Relaxed structures: amorphous Si71Y29 oxide

A learned potential made each cell by melting and quenching, and set its density. DFT then relaxed only the atoms.

A cell of the glass (O52Si20Y8), relaxed in r2SCAN:
80
Lattice="10.4519 0 0 0 10.4519 0 0 0 10.4519" pbc="T T T"
O 0.627 6.745 0.048
Si 4.463 0.095 0.082
O 6.813 5.076 0.155
O 4.385 4.288 0.399
Si 5.312 5.601 0.45
O 8.395 7.431 0.509
O 7.958 9.889 0.511
Si 9.615 6.356 0.597
O 9.005 1.839 0.857
Si 8.086 8.652 1.567
O 4.839 0.131 1.693
O 5.151 6.281 1.901
O 9.541 5.778 2.1
O 6.674 8.369 2.332
O 0.612 1.421 2.401
Si 9.524 1.913 2.374
O 9.228 8.794 2.651
Si 5.44 7.496 2.929
O 9.51 3.389 3.072
O 4.132 8.503 3.109
Si 4.225 10.153 3.111
O 2.775 0.376 3.221
O 8.587 1.105 3.391
Si 9.41 4.971 3.485
Si 1.497 1.179 3.726
O 5.125 0.063 4.416
O 1.844 2.611 4.406
O 8.052 4.928 4.352
O 0.163 5.442 4.44
O 5.633 6.99 4.436
Y 8.972 9.645 4.57
O 0.566 0.391 4.837
Y 7.888 2.611 4.938
O 2.341 6.481 5.502
O 7.397 0.451 5.571
O 2.701 9.692 5.739
Si 1.022 5.697 5.782
Y 3.869 7.959 5.782
Si 5.858 0.121 5.904
O 8.348 7.646 5.865
Si 2.111 2.883 5.984
O 6.238 3.702 6.025
Y 6.81 5.937 5.958
O 0.071 8.89 6.039
O 3.644 3.328 6.115
Si 1.304 10.185 6.291
O 1.242 4.201 6.511
O 9.068 2.438 6.62
O 5.75 9.177 6.703
O 5.248 1.364 6.764
O 1.739 1.551 6.821
Si 5.043 2.975 6.835
Si 9.602 7.81 6.896
O 0.078 6.391 7
O 4.964 6.513 7.161
O 1.133 9.967 7.905
Si 8.937 2.41 8.209
O 7.411 6.09 8.188
O 3.171 8.043 8.184
O 9.12 8.326 8.323
O 4.928 3.506 8.364
Si 3.958 6.66 8.431
Y 6.809 8.414 8.599
O 7.807 3.496 8.66
O 2.853 5.564 8.698
O 8.497 0.968 8.875
O 10.374 2.785 8.87
Y 0.958 4.769 8.909
Y 1.521 1.243 9.167
Si 7.745 4.972 9.284
O 2.463 3.162 9.514
Y 1.479 8.595 9.528
Si 4.071 3.177 9.709
O 5.501 9.641 9.733
O 4.977 6.728 9.759
O 9.26 5.194 9.927
O 4.506 1.683 10.121
Si 9.031 0.494 10.349
O 2.888 10.138 10.292
O 0.075 10.368 10.295

A cell of the glass (O52Si20Y8), relaxed in r2SCAN:
80
Lattice="10.4519 0 0 0 10.4519 0 0 0 10.4519" pbc="T T T"
O 6.542 4.471 0.105
O 1.834 1.252 0.229
Si 7.818 8.497 0.325
O 6.276 9.013 0.292
O 2.062 6.402 0.85
O 9.456 0.946 1.331
O 3.095 3.187 1.393
Si 2.419 1.724 1.677
Si 6.359 4.497 1.709
O 8.183 7.957 1.782
O 3.473 0.668 2.298
O 4.874 4.888 2.266
O 7.405 5.55 2.335
O 6.609 3.029 2.363
Si 2.133 6.664 2.42
Y 4.953 9.333 2.375
O 1.056 2.036 2.556
Si 3.535 4.087 2.671
O 6.437 0.513 2.819
Si 10.076 1.315 2.769
O 0.615 7.027 2.861
O 3.271 7.704 2.876
Si 7.529 7.024 2.973
O 2.434 5.209 3.134
Si 7.215 1.846 3.265
O 8.817 2.165 3.396
O 6.117 7.649 3.427
O 10.33 0.135 3.859
O 3.49 3.071 3.919
O 8.685 6.917 4.133
Si 10.289 6.609 4.202
O 4.449 9.595 4.515
Y 4.509 1.242 4.557
O 0.019 5.073 4.659
O 6.743 1.892 4.882
Y 4.301 7.529 4.948
O 6.662 4.618 5.259
Si 10.367 0.674 5.426
O 0.494 7.535 5.357
O 0.567 2.127 5.487
Y 1.912 3.852 5.508
O 3.887 5.182 5.594
O 8.823 0.605 5.935
Y 8.726 4.533 5.989
Si 5.432 5.134 6.144
Si 7.516 1.452 6.304
O 0.686 10.013 6.332
O 3.631 2.007 6.396
O 5.674 6.749 6.427
Si 0.763 8.441 6.633
O 2.406 8.208 6.901
O 6.448 0.598 7.126
O 7.916 2.794 7.13
O 0.458 4.495 7.269
O 8.295 6.038 7.498
O 5.541 4.568 7.691
O 10.174 8.009 7.815
Si 3.412 1.571 7.913
O 4.854 8.475 8.166
Si 3.272 8.776 8.179
O 3.328 10.396 8.194
O 1.962 2.163 8.265
Si 9.219 6.868 8.511
Y 5.994 6.549 8.632
Si 0.776 4.852 8.805
O 4.654 1.89 8.932
Y 6.518 3.095 8.929
O 2.251 5.541 8.867
Y 5.74 10.364 8.984
O 10.07 1.274 9.258
O 10.158 5.932 9.408
O 7.992 7.392 9.542
O 2.567 8.151 9.48
Si 1 2.067 9.558
O 7.465 1.269 9.881
O 0.646 3.611 9.867
Si 2.887 6.586 9.945
O 4.45 6.411 10.057
O 8.859 9.562 10.178
Si 8.936 0.719 10.275

A cell of the glass (O52Si20Y8), relaxed in r2SCAN:
80
Lattice="10.4519 0 0 0 10.4519 0 0 0 10.4519" pbc="T T T"
O 6.855 2.26 0.168
O 2.454 6.74 0.187
O 3.924 0.023 0.75
O 3.602 4.384 0.899
Y 0.346 5.93 0.869
O 9.302 2.297 0.989
O 9.38 7.998 1.057
Si 3.452 5.988 1.215
Si 7.848 1.607 1.292
Si 2.68 3.077 1.293
O 7.733 0.04 1.389
O 4.821 6.818 1.484
O 1.279 3.51 1.928
Si 3.616 0.5 2.279
O 3.547 2.113 2.261
O 9.504 5.126 2.348
O 7.007 6.007 2.589
O 2.641 5.938 2.664
O 7.542 2.32 2.784
Si 5.738 6.922 2.846
Y 8.768 9.22 2.823
O 2.221 10.29 2.759
O 10.12 0.643 2.927
Y 9.93 3.04 3.175
O 4.787 0.11 3.273
O 6.222 8.423 3.322
Si 8.439 5.845 3.398
Si 0.969 0.187 3.747
O 8.905 7.308 3.807
Si 3.433 5.568 4.061
O 4.797 6.422 4.064
O 7.2 0.146 4.248
O 3.824 3.985 4.191
Si 5.777 9.733 4.226
Si 7.373 1.788 4.316
O 0.492 9.191 4.4
O 8.281 4.691 4.502
O 1.331 1.288 4.84
O 8.713 2.162 5.09
O 6.045 2.422 5.051
O 2.504 6.073 5.249
Si 4.618 3.218 5.386
O 0.374 4.466 5.586
O 5.242 9.665 5.715
Si 0.272 8.691 5.941
Si 1.134 5.779 6.042
O 0.211 7.09 6.026
O 3.858 2.057 6.187
O 4.958 4.453 6.397
Y 8.867 3.977 6.451
O 9.336 9.296 6.514
Y 1.906 1.081 6.875
O 1.513 9.185 6.889
Y 5.501 0.761 7.202
O 8.032 5.603 7.549
O 7.543 0.468 7.614
O 1.642 5.731 7.63
O 10.251 0.937 7.824
O 1.386 2.998 7.82
Si 9.018 10.327 7.753
Si 4.987 4.522 8.01
O 5.975 3.249 8.414
O 3.746 0.606 8.534
Si 1.912 4.354 8.497
O 5.596 5.931 8.526
O 3.524 4.318 8.649
O 8.632 2.999 8.655
Si 7.224 6.011 8.85
Y 1.738 8.036 8.837
O 9.172 9.531 9.195
O 10.337 7.172 9.405
Si 7.277 3.313 9.471
O 7.64 7.425 9.513
Y 0.036 2.256 9.614
O 1.739 10.001 9.733
O 0.968 4.417 9.816
Si 9.066 8.097 9.924
Si 2.996 0.522 9.967
O 7.387 4.844 10.014
O 2.387 2.035 10.427

A cell of the glass (O52Si20Y8), relaxed in r2SCAN:
80
Lattice="10.4519 0 0 0 10.4519 0 0 0 10.4519" pbc="T T T"
O 1.604 9.357 0.067
O 8.353 1.729 0.439
Y 7.641 7.65 0.39
O 9.911 6.959 0.55
O 5.41 7.58 0.497
O 9.969 4.287 0.999
Si 3.218 5.376 0.952
O 2.084 4.186 1.114
Si 0.744 3.246 1.153
O 4.573 4.635 1.45
O 6.21 2.61 1.594
O 2.9 6.73 1.735
Si 7.635 1.936 1.917
Y 0.985 8.062 1.872
O 9.706 9.642 1.919
Si 5 3.366 2.334
O 7.294 8.421 2.379
O 0.524 2.307 2.451
Y 4.698 7.989 2.479
O 7.435 0.485 2.565
O 3.746 2.36 2.625
Si 8.33 9.593 2.784
O 8.502 2.792 2.963
O 2.666 8.919 3.245
O 0.098 6.771 3.291
Si 9.956 2.688 3.713
O 5.433 6.542 3.728
O 5.476 3.864 3.776
O 10.437 4.184 4.07
Si 3.345 1.985 4.16
O 2.221 0.844 4.28
Si 0.297 5.708 4.411
O 8.637 9.473 4.408
Si 5.628 5.241 4.603
Si 2.304 9.683 4.63
O 4.691 1.347 4.821
O 2.802 3.297 4.946
O 9.976 1.732 4.98
O 1.814 5.807 5.086
O 6.105 9.566 5.099
O 7.137 5.059 5.196
O 0.992 9.276 5.441
Si 7.557 9.016 5.516
O 3.602 9.522 5.636
Si 4.901 0.021 5.714
Si 2.881 4.71 5.73
O 4.416 5.241 5.729
O 9.759 6.026 5.708
O 7.533 7.45 5.819
Si 8.147 5.972 6.049
Y 10.206 0.253 6.514
O 8.075 9.716 6.918
O 5.248 0.459 7.196
O 2.297 4.664 7.226
O 8.192 5.356 7.518
Y 0.882 6.652 7.533
O 9.669 7.961 7.807
O 1.236 0.013 8.274
Si 8.304 8.698 8.26
O 2.498 7.988 8.362
O 9.029 1.209 8.499
O 6.936 7.905 8.582
Si 4.823 0.842 8.719
O 5.799 5.357 8.701
Si 7.277 4.835 8.756
O 3.96 2.171 8.867
O 7.379 3.235 8.862
Y 4.743 7.172 8.983
Si 2.299 9.472 9.036
Y 2.428 3.615 9.107
O 0.346 5.239 9.128
O 3.888 9.996 9.196
Si 7.735 1.74 9.315
O 6.318 0.908 9.413
O 8.618 9.348 9.72
O 3.293 5.562 9.808
O 8.142 5.467 10.04
Y 10.281 0.321 10.244
O 0.942 2.316 10.3
Si 9.792 5.488 10.37

A cell of the glass (O52Si20Y8), relaxed in r2SCAN:
80
Lattice="10.4519 0 0 0 10.4519 0 0 0 10.4519" pbc="T T T"
O 1.552 4.265 0.02
O 3.723 2.739 0.055
O 7.401 3.013 0.124
O 0.612 9.547 0.372
O 8.74 0.735 0.598
O 4.477 6.206 0.819
Si 2.546 3.382 0.955
O 7.82 6.493 1.009
Si 8.064 2.042 1.236
O 1.818 2.26 1.825
O 7.604 9.05 1.827
O 2.988 4.58 2.037
O 5.548 4.019 2.126
Si 4.514 5.241 2.113
Y 0.762 6.158 2.125
Y 5.647 10.243 2.141
O 9.231 2.63 2.235
Si 8.174 7.591 2.156
O 9.815 7.794 2.183
Y 9.815 10.053 2.197
O 6.788 1.792 2.309
O 3.693 0.522 2.614
Si 2.353 1.259 3.048
O 9.963 4.952 3.238
O 1.098 0.243 3.315
Si 6.199 3.07 3.3
O 4.781 6.044 3.484
Si 9.148 3.598 3.561
O 7.744 7.084 3.61
O 7.561 3.799 3.825
O 6.278 9.987 4.141
O 8.966 0.263 4.183
O 1.324 6.756 4.184
O 2.337 2.106 4.444
O 5.223 2.657 4.461
O 9.904 3.111 4.931
O 3.714 7.771 4.948
Si 4.837 6.594 5.014
Si 7.609 10.238 4.953
Si 7.794 7.312 5.22
Y 0.378 1.108 5.309
Si 2.165 7.521 5.316
O 6.231 7.093 5.594
O 8.078 8.848 5.716
Y 0.127 5.195 5.827
O 8.854 6.329 5.884
O 1.523 8.912 5.858
O 7.245 0.953 6.071
Y 3.798 2.265 6.145
O 4.406 5.502 6.126
O 2.066 6.432 6.566
O 2.104 0.798 6.729
O 2.783 3.89 7.137
Si 2.271 9.706 7.121
Si 3.213 5.418 7.244
O 9.643 0.884 7.292
Si 8.074 1.281 7.42
O 3.741 9.205 7.409
O 7.777 2.814 7.91
O 0.396 4.97 7.97
O 4.507 1.426 8.226
O 1.301 9.309 8.433
O 7.552 0.202 8.517
Y 5.572 9.725 8.453
O 3.596 6.006 8.719
O 7.901 5.211 9.151
Y 9.487 9.833 9.169
Si 8.15 3.609 9.27
O 8.687 7.863 9.297
Si 0.289 4.596 9.489
O 5.323 7.938 9.538
O 9.719 3.34 9.635
Si 4.091 1.315 9.789
Si 4.081 7.036 9.904
O 2.798 0.302 9.972
Si 8.561 6.449 10.006
Si 1.959 9.381 9.967
O 2.765 7.997 10.339
O 5.293 0.435 10.439
O 10.11 5.868 10.394

A cell of the glass (O52Si20Y8), relaxed in r2SCAN:
80
Lattice="10.4519 0 0 0 10.4519 0 0 0 10.4519" pbc="T T T"
Si 6.5 8.547 0.215
O 6.464 6.957 0.386
Si 1.139 2.64 0.451
O 5.009 9.121 0.597
Si 8.657 3.673 0.722
O 8.844 5.236 0.673
Si 4.705 0.253 0.911
O 10.089 2.859 0.996
O 7.691 9.015 1.213
O 3.287 6.28 1.34
Y 8.134 0.778 1.387
O 5.975 0.936 1.547
O 5.181 4.158 1.563
Y 2.18 8.055 1.726
O 2.084 2.477 1.795
O 3.383 0.108 1.947
Y 8.516 7.002 1.906
O 7.758 3.241 2.058
O 0.189 7.398 2.456
Si 6.398 3.969 2.619
Y 3.077 4.592 2.599
Si 2.617 1.274 2.781
O 9.282 0.374 3.113
O 6.867 5.471 3.09
O 1.416 0.594 3.583
O 3.623 2.183 3.662
O 1.109 4.738 3.787
O 6.017 3.113 3.926
O 2.642 7.52 3.866
Si 10.332 0.894 4.168
O 8.295 7.131 4.181
O 3.943 5.28 4.33
O 10.179 2.503 4.379
O 5.473 7.339 4.427
Si 6.841 6.427 4.469
Y 0.457 6.842 4.487
Si 4.889 2.302 4.705
Si 3.9 6.836 4.759
Si 0.638 3.705 4.933
O 5.351 0.811 5.116
O 10.306 0.152 5.615
O 1.825 2.99 5.752
O 6.795 5.502 5.797
O 10.267 4.763 5.91
O 4.399 3.054 6.039
O 3.436 7.11 6.273
Si 6.278 0.528 6.426
O 7.619 1.372 6.439
O 0.515 8.133 6.363
O 6.477 9.359 6.542
Si 3.008 2.911 6.849
Si 10.311 9.534 6.808
Si 7.045 5.642 7.403
Si 9.908 4.439 7.503
O 8.849 9.475 7.508
O 7.635 7.16 7.567
O 3.003 1.523 7.661
Si 7.408 8.72 7.69
O 5.538 0.962 7.827
O 8.349 4.708 7.754
Y 2.386 7.995 7.843
O 10.213 2.922 7.876
O 2.814 4.109 7.895
O 0.777 10.046 8.073
Y 8.58 1.647 8.315
O 0.487 5.418 8.334
O 3.718 9.507 8.298
O 5.842 5.329 8.378
Si 4.082 0.588 8.457
Si 1.931 4.955 8.935
O 2.796 6.274 9.221
O 6.855 9.099 9.169
Si 0.554 10.337 9.711
O 9.448 0.256 9.972
O 4.167 1.01 10.035
O 1.326 1.303 10.052
O 7.953 2.72 10.076
O 1.748 4.012 10.272
Y 4.871 5.633 10.283
O 1.252 9.089 10.425
